Relaxed structures: Lu3Si5 on AlGaAs2(110)

The contact is strained to fit the semiconductor's face, in one or more orientations, and the learned potential PET-MAD chose the terminations. DFT then relaxed each cell, with the semiconductor's middle held.

A periodic cell with two interfaces (Al28As63Ga32Lu31Si41), relaxed in r2SCAN:
195
Lattice="8.0294 0 0 0 11.3334 0 -0.0163 -4.36 46.2766" pbc="T T T"
Al 2.007 2.833 0
Al 6.022 2.833 0
As 0 4.245 0
As 4.015 4.245 0
Al 2.007 8.5 0
Al 6.022 8.5 0
As 0 9.911 0
As 4.015 9.911 0
Ga 0 0 2.007
Ga 4.015 0 2.007
As 2.007 1.422 2.007
As 6.022 1.422 2.007
Ga 0 5.667 2.007
Ga 4.015 5.667 2.007
As 2.007 7.089 2.007
As 6.022 7.089 2.007
Al 2.007 2.833 4.015
Al 6.022 2.833 4.015
As 0 4.245 4.015
As 4.015 4.245 4.015
Al 2.007 8.5 4.015
Al 6.022 8.5 4.015
As 0 9.911 4.015
As 4.015 9.911 4.015
Ga 0 0 6.022
Ga 4.015 0 6.022
As 2.007 1.422 6.022
As 6.022 1.422 6.022
Ga 0 5.667 6.022
Ga 4.015 5.667 6.022
As 2.007 7.089 6.022
As 6.022 7.089 6.022
Al 2.005 2.83 8.039
Al 6.02 2.83 8.039
As -0.002 4.228 8.004
As 4.013 4.227 8.004
Al 2.006 8.502 8.033
Al 6.02 8.502 8.033
As -0.002 9.929 8.031
As 4.013 9.929 8.031
Ga -0.003 0.06 10.017
Ga 4.012 0.06 10.018
Ga -0.003 5.604 10.022
Ga 4.012 5.604 10.021
As 2.005 7.022 10.008
As 6.019 7.022 10.008
As 2.004 1.484 10.085
As 6.019 1.484 10.085
Al 2.004 8.586 11.879
Al 6.018 8.586 11.879
As -0.004 9.944 11.95
As 4.011 9.945 11.952
As -0.004 4.252 12.107
As 4.011 4.251 12.106
Al 2.003 2.755 12.225
Al 6.018 2.755 12.225
Ga -0.004 6.048 13.818
Ga 4.01 6.048 13.816
As 2.003 7.519 14.09
As 6.017 7.519 14.09
Ga -0.004 -0.301 14.195
Ga 4.01 -0.298 14.197
As 2.001 1.212 14.202
As 6.019 1.212 14.202
As -0.006 4.283 15.605
As 4.009 4.277 15.598
Lu 2.003 -1.402 16.324
Lu 6.018 -1.402 16.324
Lu 2.004 6.194 16.516
Lu 6.014 6.194 16.516
Lu 2.001 2.597 16.634
Lu 6.018 2.597 16.634
Si -0.005 0.612 17.319
Si 4.009 0.613 17.318
Si -0.006 7.941 17.547
Si 4.009 7.943 17.545
Si -0.005 4.827 18.027
Si 4.009 4.818 18.02
Si -0.004 -1.341 18.641
Si 4.011 -1.342 18.641
Si -0.005 2.504 18.762
Si 4.009 2.504 18.761
Lu 2 0.551 19.655
Lu 6.019 0.551 19.655
Lu 1.998 8.238 19.79
Lu 6.021 8.238 19.79
Lu 1.998 4.198 19.922
Lu 6.021 4.198 19.921
Si 4.009 6.221 20.437
Si -0.005 6.217 20.487
Si -0.006 -1.005 21.02
Si 4.009 -0.995 21.02
Si -0.005 2.083 21.129
Si 4.01 2.083 21.118
Si -0.005 8.127 21.941
Si 4.009 8.121 21.909
Si -0.005 4.348 21.994
Si 4.009 4.36 21.957
Lu 2.009 6.245 22.892
Lu 6.01 6.245 22.892
Lu 2.007 -1.427 23.069
Lu 6.011 -1.427 23.069
Lu 2.016 2.617 23.121
Lu 6.003 2.617 23.12
Si -0.005 0.592 23.639
Si 4.01 0.599 23.678
Si 4.009 4.688 24.305
Si -0.005 7.765 24.326
Si 4.01 7.827 24.274
Si -0.005 4.77 24.363
Si -0.006 -1.303 25.129
Si 4.009 -1.296 25.149
Si -0.005 2.489 25.14
Si 4.009 2.486 25.219
Lu 2.012 0.585 26.164
Lu 6.007 0.585 26.164
Lu 2.019 4.244 26.412
Lu 6 4.244 26.412
Lu 2.025 8.236 26.364
Lu 5.994 8.236 26.364
Si -0.006 6.241 27.053
Si 4.009 6.194 27.265
Si -0.005 -1.097 27.446
Si 4.009 -1.075 27.495
Si -0.006 2.261 27.457
Si 4.009 2.224 27.618
Si -0.006 4.394 28.635
Si -0.006 8.125 28.557
Si 4.008 8.132 28.634
Si 4.009 4.349 28.861
Lu 1.936 6.35 29.545
Lu 6.081 6.35 29.544
Lu 1.979 -1.367 29.593
Lu 6.038 -1.367 29.592
Lu 1.901 2.421 29.582
Lu 6.117 2.421 29.582
Si 4.008 0.572 29.723
As -0.006 0.449 30.197
Lu 4.006 4.342 31.737
Ga 4.007 7.191 31.823
Ga -0.007 6.801 31.899
As 1.923 -2.849 31.996
As 6.09 -2.85 31.996
Ga 4.006 1.203 32.12
Ga -0.008 1.286 32.43
As 1.94 2.8 32.391
As 6.072 2.799 32.392
Al 2.011 -1.605 34.121
Al 5.998 -1.605 34.121
As 4.004 -0.163 34.176
As -0.01 5.661 34.184
As 4.005 5.666 34.184
As -0.01 -0.203 34.316
Al 1.965 4.245 34.372
Al 6.045 4.245 34.372
As 1.993 -2.923 36.208
As 6.013 -2.923 36.208
Ga 4.003 1.272 36.199
Ga -0.012 6.99 36.227
Ga -0.012 1.294 36.272
As 2.001 2.709 36.267
As 6.004 2.709 36.267
Ga 4.003 7.021 36.27
Al 2 -1.528 38.238
Al 6.001 -1.527 38.238
As 4.001 -0.11 38.237
As -0.014 5.563 38.236
As 4.001 5.552 38.238
As -0.014 -0.124 38.264
Al 1.989 4.141 38.259
Al 6.012 4.141 38.259
As 1.991 -2.938 40.255
As 6.006 -2.938 40.255
Ga 3.998 1.307 40.255
Ga 8.013 1.307 40.255
As 1.991 2.729 40.255
As 6.006 2.729 40.255
Ga 3.998 6.973 40.255
Ga 8.013 6.973 40.255
Al 1.991 -1.527 42.262
Al 6.006 -1.527 42.262
As 3.998 -0.115 42.262
As 8.013 -0.115 42.262
Al 1.991 4.14 42.262
Al 6.006 4.14 42.262
As 3.998 5.551 42.262
As 8.013 5.551 42.262
As 1.991 -2.938 44.269
As 6.006 -2.938 44.269
Ga -0.016 1.307 44.269
Ga 3.998 1.307 44.269
As 1.991 2.729 44.269
As 6.006 2.729 44.269
Ga -0.016 6.973 44.269
Ga 3.998 6.973 44.269
